Relaxed surfaces of Sc6SiS5 (C2/m)

Miller indices refer to the conventional cell with roughly a = 6.4 Å, b = 11.2 Å, c = 6.5 Å, beta = 109.3°. A slab's termination, or an adsorbate's site, needn't be the most stable one. Unless it was free, the lattice is the bulk crystal's, which may come from another functional.

A (10-1) slab with H added as an adsorbate (HS15Sc18Si3), relaxed in RPBE with the first 24 atoms held:
37
Lattice="7.5295 0 0 0 11.282 0 0 0 20.3233" pbc="T T F"
Si 5.652 5.641 5.992
S 1.893 1.879 6.099
S 5.631 1.856 6.143
S 1.893 9.403 6.099
S 5.631 9.426 6.143
S 1.877 5.641 6.235
Sc 7.524 0 6.391
Sc 3.79 3.802 6.415
Sc 7.501 3.782 6.423
Sc 3.79 7.48 6.415
Sc 7.501 7.5 6.423
Sc 3.761 0 6.464
Sc 5.646 5.641 8.847
Si 0 0 8.912
S 3.765 0 8.912
Sc 1.878 1.85 8.908
Sc 5.651 1.85 8.915
S 3.765 3.749 8.912
S 0 3.762 8.912
S 0 7.52 8.912
S 3.765 7.533 8.912
Sc 1.878 9.432 8.908
Sc 5.651 9.432 8.915
Sc 1.884 5.641 8.976
Sc 0.026 0.015 11.434
Sc 3.779 0.02 11.359
Sc 0.013 3.76 11.399
Sc 3.833 3.797 11.382
Sc 3.759 7.501 11.424
Sc 0.02 7.591 11.373
S 5.682 5.675 11.596
S 1.931 1.88 11.688
S 5.667 1.883 11.735
S 1.908 9.445 11.691
S 5.628 9.417 11.73
Si 1.899 5.654 11.839
H 1.006 4.801 12.879

A (10-1) slab with H added as an adsorbate (HS15Sc18Si3), relaxed in RPBE with the first 24 atoms held:
37
Lattice="7.5295 0 0 0 11.282 0 0 0 20.3233" pbc="T T F"
Si 5.652 5.641 5.992
S 1.893 1.879 6.099
S 5.631 1.856 6.143
S 1.893 9.403 6.099
S 5.631 9.426 6.143
S 1.877 5.641 6.235
Sc 7.524 0 6.391
Sc 3.79 3.802 6.415
Sc 7.501 3.782 6.423
Sc 3.79 7.48 6.415
Sc 7.501 7.5 6.423
Sc 3.761 0 6.464
Sc 5.646 5.641 8.847
Si 0 0 8.912
S 3.765 0 8.912
Sc 1.878 1.85 8.908
Sc 5.651 1.85 8.915
S 3.765 3.749 8.912
S 0 3.762 8.912
S 0 7.52 8.912
S 3.765 7.533 8.912
Sc 1.878 9.432 8.908
Sc 5.651 9.432 8.915
Sc 1.884 5.641 8.976
Sc 3.735 0 11.361
Sc 7.523 0 11.431
Sc 7.516 3.715 11.39
Sc 3.74 3.821 11.404
Sc 3.74 7.461 11.404
Sc 7.516 7.567 11.39
S 5.668 5.641 11.571
S 1.887 1.857 11.699
S 5.599 1.877 11.734
S 1.887 9.425 11.699
S 5.599 9.405 11.734
Si 1.754 5.641 11.799
H 3.116 5.641 12.635

A (10-1) slab with H added as an adsorbate (HS15Sc18Si3), relaxed in RPBE with the first 24 atoms held:
37
Lattice="7.5295 0 0 0 11.282 0 0 0 20.3233" pbc="T T F"
Si 5.652 5.641 5.992
S 1.893 1.879 6.099
S 5.631 1.856 6.143
S 1.893 9.403 6.099
S 5.631 9.426 6.143
S 1.877 5.641 6.235
Sc 7.524 0 6.391
Sc 3.79 3.802 6.415
Sc 7.501 3.782 6.423
Sc 3.79 7.48 6.415
Sc 7.501 7.5 6.423
Sc 3.761 0 6.464
Sc 5.646 5.641 8.847
Si 0 0 8.912
S 3.765 0 8.912
Sc 1.878 1.85 8.908
Sc 5.651 1.85 8.915
S 3.765 3.749 8.912
S 0 3.762 8.912
S 0 7.52 8.912
S 3.765 7.533 8.912
Sc 1.878 9.432 8.908
Sc 5.651 9.432 8.915
Sc 1.884 5.641 8.976
Sc 0.006 0 11.442
Sc 0.024 3.792 11.4
Sc 3.74 3.791 11.417
Sc 0.024 7.49 11.4
Sc 3.74 7.491 11.417
S 1.874 1.884 11.63
S 5.646 5.641 11.58
S 1.874 9.398 11.63
Sc 3.763 0 11.65
S 5.659 1.903 11.662
S 5.659 9.379 11.663
Si 1.884 5.641 11.817
H 3.753 0 13.485

A (10-1) slab with O added as an adsorbate (OS15Sc18Si3), relaxed in RPBE with the first 24 atoms held:
37
Lattice="7.5295 0 0 0 11.282 0 0 0 20.3233" pbc="T T F"
Si 5.652 5.641 5.992
S 1.893 1.879 6.099
S 5.631 1.856 6.143
S 1.893 9.403 6.099
S 5.631 9.426 6.143
S 1.877 5.641 6.235
Sc 7.524 0 6.391
Sc 3.79 3.802 6.415
Sc 7.501 3.782 6.423
Sc 3.79 7.48 6.415
Sc 7.501 7.5 6.423
Sc 3.761 0 6.464
Sc 5.646 5.641 8.847
Si 0 0 8.912
S 3.765 0 8.912
Sc 1.878 1.85 8.908
Sc 5.651 1.85 8.915
S 3.765 3.749 8.912
S 0 3.762 8.912
S 0 7.52 8.912
S 3.765 7.533 8.912
Sc 1.878 9.432 8.908
Sc 5.651 9.432 8.915
Sc 1.884 5.641 8.976
Sc 3.733 0 11.367
Sc 7.519 0 11.436
Sc 7.501 3.653 11.374
Sc 7.501 7.63 11.373
Sc 3.712 3.968 11.492
S 5.775 5.641 11.481
Sc 3.712 7.314 11.492
S 1.893 1.861 11.705
S 5.57 1.878 11.715
S 1.892 9.421 11.705
S 5.57 9.404 11.715
Si 1.633 5.641 11.847
O 3.173 5.641 12.672

A (10-1) slab with O added as an adsorbate (OS15Sc18Si3), relaxed in RPBE with the first 24 atoms held:
37
Lattice="7.5295 0 0 0 11.282 0 0 0 20.3233" pbc="T T F"
Si 5.652 5.641 5.992
S 1.893 1.879 6.099
S 5.631 1.856 6.143
S 1.893 9.403 6.099
S 5.631 9.426 6.143
S 1.877 5.641 6.235
Sc 7.524 0 6.391
Sc 3.79 3.802 6.415
Sc 7.501 3.782 6.423
Sc 3.79 7.48 6.415
Sc 7.501 7.5 6.423
Sc 3.761 0 6.464
Sc 5.646 5.641 8.847
Si 0 0 8.912
S 3.765 0 8.912
Sc 1.878 1.85 8.908
Sc 5.651 1.85 8.915
S 3.765 3.749 8.912
S 0 3.762 8.912
S 0 7.52 8.912
S 3.765 7.533 8.912
Sc 1.878 9.432 8.908
Sc 5.651 9.432 8.915
Sc 1.884 5.641 8.976
Sc 0.039 3.653 11.372
Sc 3.727 3.801 11.433
Sc 3.863 7.465 11.376
Sc 0.034 11.263 11.433
Sc 3.783 11.276 11.358
S 5.68 5.58 11.549
Sc 0.042 7.504 11.538
S 1.912 1.824 11.687
S 5.623 1.868 11.717
S 1.955 9.42 11.651
S 5.67 9.405 11.716
Si 1.914 5.611 11.917
O 0.931 6.542 12.971

A (131) slab with H added as an adsorbate (HS15Sc18Si3), relaxed in RPBE with the first 24 atoms held:
37
Lattice="8.4167 0 0 3.3757 10.0915 0 0 0 20.309" pbc="T T F"
Si 6.718 3.355 5.979
S 1.699 5.041 6.117
S 5.047 6.751 6.137
S 8.394 8.416 6.095
S 3.389 10.07 6.139
S 3.336 1.653 6.203
Sc 5.901 0.871 6.416
Sc 9.209 2.532 6.408
Sc 4.231 4.183 6.413
Sc 7.563 5.838 6.396
Sc 10.941 7.561 6.385
Sc 5.882 9.249 6.471
Sc 6.729 3.364 8.838
S 5.881 0.844 8.906
S 9.249 2.516 8.905
S 4.201 4.188 8.903
Sc 10.088 5.059 8.898
S 7.551 5.877 8.877
Sc 5.032 6.733 8.909
Si 10.937 7.562 8.905
Sc 8.426 8.391 8.9
S 5.906 9.247 8.932
Sc 3.37 10.065 8.911
Sc 3.353 1.669 8.971
Sc 7.596 5.896 11.341
Sc 5.947 0.888 11.371
Sc 9.239 2.586 11.375
Sc 4.185 4.194 11.409
Sc 10.928 7.594 11.428
Sc 5.89 9.262 11.417
S 6.739 3.41 11.613
S 8.41 0.021 11.707
S 10.078 5.083 11.681
S 5.069 6.721 11.703
S 8.424 8.409 11.683
Si 3.372 1.704 11.838
H 2.997 0.541 12.881

A (131) slab with H added as an adsorbate (HS15Sc18Si3), relaxed in RPBE with the first 24 atoms held:
37
Lattice="8.4167 0 0 3.3757 10.0915 0 0 0 20.309" pbc="T T F"
Si 6.718 3.355 5.979
S 1.699 5.041 6.117
S 5.047 6.751 6.137
S 8.394 8.416 6.095
S 3.389 10.07 6.139
S 3.336 1.653 6.203
Sc 5.901 0.871 6.416
Sc 9.209 2.532 6.408
Sc 4.231 4.183 6.413
Sc 7.563 5.838 6.396
Sc 10.941 7.561 6.385
Sc 5.882 9.249 6.471
Sc 6.729 3.364 8.838
S 5.881 0.844 8.906
S 9.249 2.516 8.905
S 4.201 4.188 8.903
Sc 10.088 5.059 8.898
S 7.551 5.877 8.877
Sc 5.032 6.733 8.909
Si 10.937 7.562 8.905
Sc 8.426 8.391 8.9
S 5.906 9.247 8.932
Sc 3.37 10.065 8.911
Sc 3.353 1.669 8.971
Sc 5.854 0.846 11.396
Sc 0.869 2.502 11.412
Sc 4.194 4.156 11.403
Sc 10.92 7.567 11.43
Sc 5.898 9.281 11.424
S 6.74 3.348 11.565
S 1.688 5.039 11.618
Sc 7.572 5.87 11.648
S 8.411 8.404 11.627
S 5.029 6.718 11.652
S 11.758 10.083 11.677
Si 3.362 1.676 11.813
H 7.585 5.845 13.482

A (131) slab with H added as an adsorbate (HS15Sc18Si3), relaxed in RPBE with the first 24 atoms held:
37
Lattice="8.4167 0 0 3.3757 10.0915 0 0 0 20.309" pbc="T T F"
Si 6.718 3.355 5.979
S 1.699 5.041 6.117
S 5.047 6.751 6.137
S 8.394 8.416 6.095
S 3.389 10.07 6.139
S 3.336 1.653 6.203
Sc 5.901 0.871 6.416
Sc 9.209 2.532 6.408
Sc 4.231 4.183 6.413
Sc 7.563 5.838 6.396
Sc 10.941 7.561 6.385
Sc 5.882 9.249 6.471
Sc 6.729 3.364 8.838
S 5.881 0.844 8.906
S 9.249 2.516 8.905
S 4.201 4.188 8.903
Sc 10.088 5.059 8.898
S 7.551 5.877 8.877
Sc 5.032 6.733 8.909
Si 10.937 7.562 8.905
Sc 8.426 8.391 8.9
S 5.906 9.247 8.932
Sc 3.37 10.065 8.911
Sc 3.353 1.669 8.971
Sc 7.592 5.873 11.338
Sc 5.881 0.831 11.414
Sc 0.857 2.514 11.405
Sc 4.264 4.216 11.365
Sc 2.532 7.549 11.429
Sc 5.932 9.194 11.389
S 6.775 3.369 11.613
S 10.103 5.048 11.674
S 5.075 6.707 11.738
S 8.433 8.361 11.689
S 11.775 10.071 11.683
Si 3.391 1.673 11.831
H 2.226 2.037 12.878

A (131) slab with O added as an adsorbate (OS15Sc18Si3), relaxed in RPBE with the first 24 atoms held:
37
Lattice="8.4167 0 0 3.3757 10.0915 0 0 0 20.309" pbc="T T F"
Si 6.718 3.355 5.979
S 1.699 5.041 6.117
S 5.047 6.751 6.137
S 8.394 8.416 6.095
S 3.389 10.07 6.139
S 3.336 1.653 6.203
Sc 5.901 0.871 6.416
Sc 9.209 2.532 6.408
Sc 4.231 4.183 6.413
Sc 7.563 5.838 6.396
Sc 10.941 7.561 6.385
Sc 5.882 9.249 6.471
Sc 6.729 3.364 8.838
S 5.881 0.844 8.906
S 9.249 2.516 8.905
S 4.201 4.188 8.903
Sc 10.088 5.059 8.898
S 7.551 5.877 8.877
Sc 5.032 6.733 8.909
Si 10.937 7.562 8.905
Sc 8.426 8.391 8.9
S 5.906 9.247 8.932
Sc 3.37 10.065 8.911
Sc 3.353 1.669 8.971
Sc 7.583 5.869 11.343
Sc 5.918 0.827 11.374
Sc 4.254 4.289 11.377
Sc 10.879 7.514 11.419
Sc 0.948 2.38 11.483
Sc 5.862 9.463 11.506
S 6.817 3.378 11.579
S 11.654 9.982 11.614
S 10.085 5.016 11.69
S 5.09 6.787 11.692
S 8.375 8.387 11.683
Si 3.558 1.813 11.823
O 2.187 1.14 12.663

A (131) slab with O added as an adsorbate (OS15Sc18Si3), relaxed in RPBE with the first 24 atoms held:
37
Lattice="8.4167 0 0 3.3757 10.0915 0 0 0 20.309" pbc="T T F"
Si 6.718 3.355 5.979
S 1.699 5.041 6.117
S 5.047 6.751 6.137
S 8.394 8.416 6.095
S 3.389 10.07 6.139
S 3.336 1.653 6.203
Sc 5.901 0.871 6.416
Sc 9.209 2.532 6.408
Sc 4.231 4.183 6.413
Sc 7.563 5.838 6.396
Sc 10.941 7.561 6.385
Sc 5.882 9.249 6.471
Sc 6.729 3.364 8.838
S 5.881 0.844 8.906
S 9.249 2.516 8.905
S 4.201 4.188 8.903
Sc 10.088 5.059 8.898
S 7.551 5.877 8.877
Sc 5.032 6.733 8.909
Si 10.937 7.562 8.905
Sc 8.426 8.391 8.9
S 5.906 9.247 8.932
Sc 3.37 10.065 8.911
Sc 3.353 1.669 8.971
Sc 7.553 5.894 11.338
Sc 0.861 2.518 11.426
Sc 4.106 4.269 11.363
Sc 10.889 7.562 11.423
Sc 5.773 9.216 11.38
Sc 5.822 0.86 11.536
S 6.74 3.412 11.563
S 8.354 8.369 11.648
S 10.03 5.073 11.674
S 5.036 6.706 11.73
S 11.71 10.088 11.674
Si 3.287 1.686 11.905
O 4.593 1.336 12.961
